Relaxed structures from a DFT study of Ag on Zr's site in ZrO2 (P21/c)

They can include metastable forms, forms that only their symmetry keeps from distorting, and reference structures, such as a clean host or a free molecule. Many lattices were held, and may come from another functional. Learned potentials proposed many of the starting structures, and made any amorphous part.

The perfect crystal (ZrO2), relaxed in r2SCAN with the lattice held:
{"group": "P2_1/c", "cell": {"a": 5.153, "b": 5.225, "c": 5.331, "beta": 99.41}, "sites": [["O", "4e", 0.0504, 0.7428, 0.0221], ["O", "4e", 0.4312, 0.1672, 0.1552], ["Zr", "4e", 0.2237, 0.042, 0.7902]]}
